Relaxed structures: Pm-3m Pd3Sn(110) on F-43m AlAs(110)

1 cell of Pd3Sn(110) on 1 of AlAs(110), with [001] along [1-10]; the film is strained by +0.4% and +0.4% in the plane and −0.1% along its normal. The learned potential PET-MAD placed the film on the substrate, for up to three pairs of terminations. DFT then relaxed up to 6 Å on each side of the interface, with the rest of the substrate held and the rest of the film rigid, and the same atoms of each slab alone.

The interface (9 Al, 9 As, 15 Pd and 5 Sn atoms), relaxed in r2SCAN+rVV10:
38
Lattice="4.0073 0 0 0 5.6672 0 0 0 44.8" pbc="T T F"
As 2 4.08 7.139
Al 4.004 5.238 7.818
Al 2.004 2.849 9.261
As 4.007 1.425 9.374
As 2.005 4.222 11.338
Al 0.002 5.653 11.377
As 0 1.417 13.36
Al 2.004 2.834 13.36
Al 0 0 15.364
As 2.004 4.25 15.364
As 0 1.417 17.367
Al 2.004 2.834 17.367
As 2.001 4.27 19.339
Al 4.005 0.014 19.391
Al 2.001 2.796 21.271
As 4.004 1.404 21.425
As 1.983 4.157 23.274
Al 3.994 0.042 23.499
Pd 1.998 0.068 25.134
Pd 1.995 2.803 25.298
Pd 4 1.276 26.597
Sn 3.998 4.093 26.572
Pd 1.996 2.637 28.04
Pd 1.995 5.463 27.96
Sn 3.999 1.225 29.381
Pd 3.999 4.078 29.395
Pd 1.995 2.662 30.794
Pd 1.995 5.495 30.794
Pd 3.999 1.245 32.205
Sn 3.999 4.079 32.205
Pd 1.995 2.661 33.616
Pd 1.995 5.498 33.615
Sn 4 1.246 34.984
Pd 4 4.081 34.984
Pd 1.996 5.481 36.447
Pd 1.995 2.687 36.45
Pd 3.999 1.25 37.682
Sn 3.999 4.085 37.724

The strained slab of Pm-3m Pd3Sn(110) alone (15 Pd and 5 Sn atoms), relaxed in r2SCAN+rVV10:
20
Lattice="4.0073 0 0 0 5.6672 0 0 0 25.6" pbc="T T F"
Pd 1.994 2.633 6.605
Pd 1.993 5.479 6.606
Sn 3.997 4.057 7.802
Pd 3.997 1.224 7.912
Pd 1.993 2.637 9.291
Pd 1.993 5.481 9.292
Pd 3.996 4.058 10.649
Sn 3.996 1.224 10.682
Pd 1.992 2.641 12.066
Pd 1.992 5.475 12.066
Pd 3.996 1.224 13.477
Sn 3.996 4.058 13.477
Pd 1.992 2.64 14.888
Pd 1.992 5.477 14.887
Sn 3.997 1.226 16.256
Pd 3.997 4.06 16.256
Pd 1.992 2.666 17.722
Pd 1.993 5.46 17.719
Pd 3.996 1.229 18.954
Sn 3.996 4.064 18.995

The interface (9 Al, 9 As, 15 Pd and 5 Sn atoms), relaxed in r2SCAN+rVV10:
38
Lattice="4.0073 0 0 0 5.6672 0 0 0 44.8" pbc="T T F"
As 2 4.08 7.026
Al 4.004 5.238 7.705
Al 2.004 2.849 9.148
As 4.007 1.425 9.261
As 2.005 4.222 11.225
Al 0.002 5.653 11.264
As 0 1.417 13.247
Al 2.004 2.834 13.247
Al 0 0 15.251
As 2.004 4.25 15.251
As 0 1.417 17.255
Al 2.004 2.834 17.255
As 1.994 4.271 19.224
Al 3.999 0.005 19.268
Al 1.99 2.814 21.181
As 3.983 1.436 21.294
As 1.972 4.349 23.048
Al 0.028 0.029 23.386
Pd 0.726 2.342 24.123
Pd 2.876 4.253 25.358
Sn 2.747 1.422 25.612
Pd 0.804 0.018 26.794
Pd 0.801 2.87 26.894
Pd 2.796 1.4 28.288
Sn 2.808 4.25 28.278
Pd 0.794 5.659 29.643
Pd 0.798 2.824 29.678
Sn 2.802 1.425 31.069
Pd 2.802 4.258 31.069
Pd 0.799 0.008 32.48
Pd 0.799 2.841 32.48
Pd 2.804 1.413 33.886
Sn 2.803 4.285 33.865
Pd 0.801 2.9 35.195
Pd 0.8 0.087 35.363
Pd 2.805 4.276 36.588
Sn 2.804 1.382 36.707
Pd 0.8 2.716 37.835

The strained slab of Pm-3m Pd3Sn(110) alone (15 Pd and 5 Sn atoms), relaxed in r2SCAN+rVV10:
20
Lattice="4.0073 0 0 0 5.6672 0 0 0 26.88" pbc="T T F"
Pd 0.773 2.764 6.695
Sn 2.776 1.401 7.818
Pd 2.776 4.294 7.888
Pd 0.773 0.086 9.12
Pd 0.773 2.925 9.32
Pd 2.776 1.423 10.611
Sn 2.776 4.285 10.639
Pd 0.773 5.662 12
Pd 0.773 2.823 12.059
Sn 2.777 1.435 13.427
Pd 2.777 4.268 13.427
Pd 0.773 0.018 14.838
Pd 0.773 2.851 14.838
Pd 2.778 1.424 16.244
Sn 2.778 4.295 16.224
Pd 0.775 2.91 17.553
Pd 0.775 0.097 17.722
Pd 2.779 4.286 18.946
Sn 2.778 1.392 19.065
Pd 0.774 2.726 20.193

The interface (9 Al, 9 As, 15 Pd and 5 Sn atoms), relaxed in r2SCAN+rVV10:
38
Lattice="4.0073 0 0 0 5.6672 0 0 0 44.8" pbc="T T F"
As 2 4.08 7.173
Al 4.004 5.238 7.852
Al 2.004 2.849 9.295
As 4.007 1.425 9.408
As 2.005 4.222 11.371
Al 0.002 5.653 11.411
As 0 1.417 13.394
Al 2.004 2.834 13.394
Al 0 0 15.398
As 2.004 4.25 15.398
As 0 1.417 17.401
Al 2.004 2.834 17.401
Al 4.005 0.013 19.44
As 2.002 4.27 19.363
Al 2.001 2.763 21.266
As 4.004 1.391 21.491
As 1.998 4.324 23.126
Al 4.002 0.101 23.66
Pd 1.998 0.207 25.171
Sn 1.998 2.876 25.313
Pd 4.001 1.566 26.528
Pd 4.001 4.409 26.535
Sn 1.997 0.133 28.015
Pd 1.997 2.979 28.007
Pd 4.001 1.529 29.369
Pd 4.001 4.364 29.392
Pd 1.997 0.112 30.787
Sn 1.997 2.945 30.787
Pd 4 1.528 32.198
Pd 4 4.362 32.198
Sn 1.998 0.112 33.596
Pd 1.997 2.946 33.605
Pd 4.002 1.538 34.958
Pd 4.002 4.356 34.957
Pd 1.999 0.113 36.337
Sn 2 2.943 36.495
Pd 4.005 1.525 37.66
Pd 4.003 4.358 37.656

The strained slab of Pm-3m Pd3Sn(110) alone (15 Pd and 5 Sn atoms), relaxed in r2SCAN+rVV10:
20
Lattice="4.0073 0 0 0 5.6672 0 0 0 25.6" pbc="T T F"
Pd 1.994 0.078 6.622
Sn 1.994 2.913 6.624
Pd 3.998 1.504 7.866
Pd 3.998 4.321 7.867
Sn 1.994 0.077 9.336
Pd 1.994 2.911 9.341
Pd 3.998 1.492 10.711
Pd 3.998 4.328 10.712
Pd 1.994 0.076 12.123
Sn 1.994 2.909 12.123
Pd 3.998 1.493 13.534
Pd 3.998 4.326 13.534
Sn 1.995 0.076 14.932
Pd 1.995 2.911 14.941
Pd 3.999 1.503 16.294
Pd 3.999 4.32 16.293
Pd 1.997 0.078 17.674
Sn 1.997 2.908 17.831
Pd 4.002 1.489 18.997
Pd 4 4.322 18.992
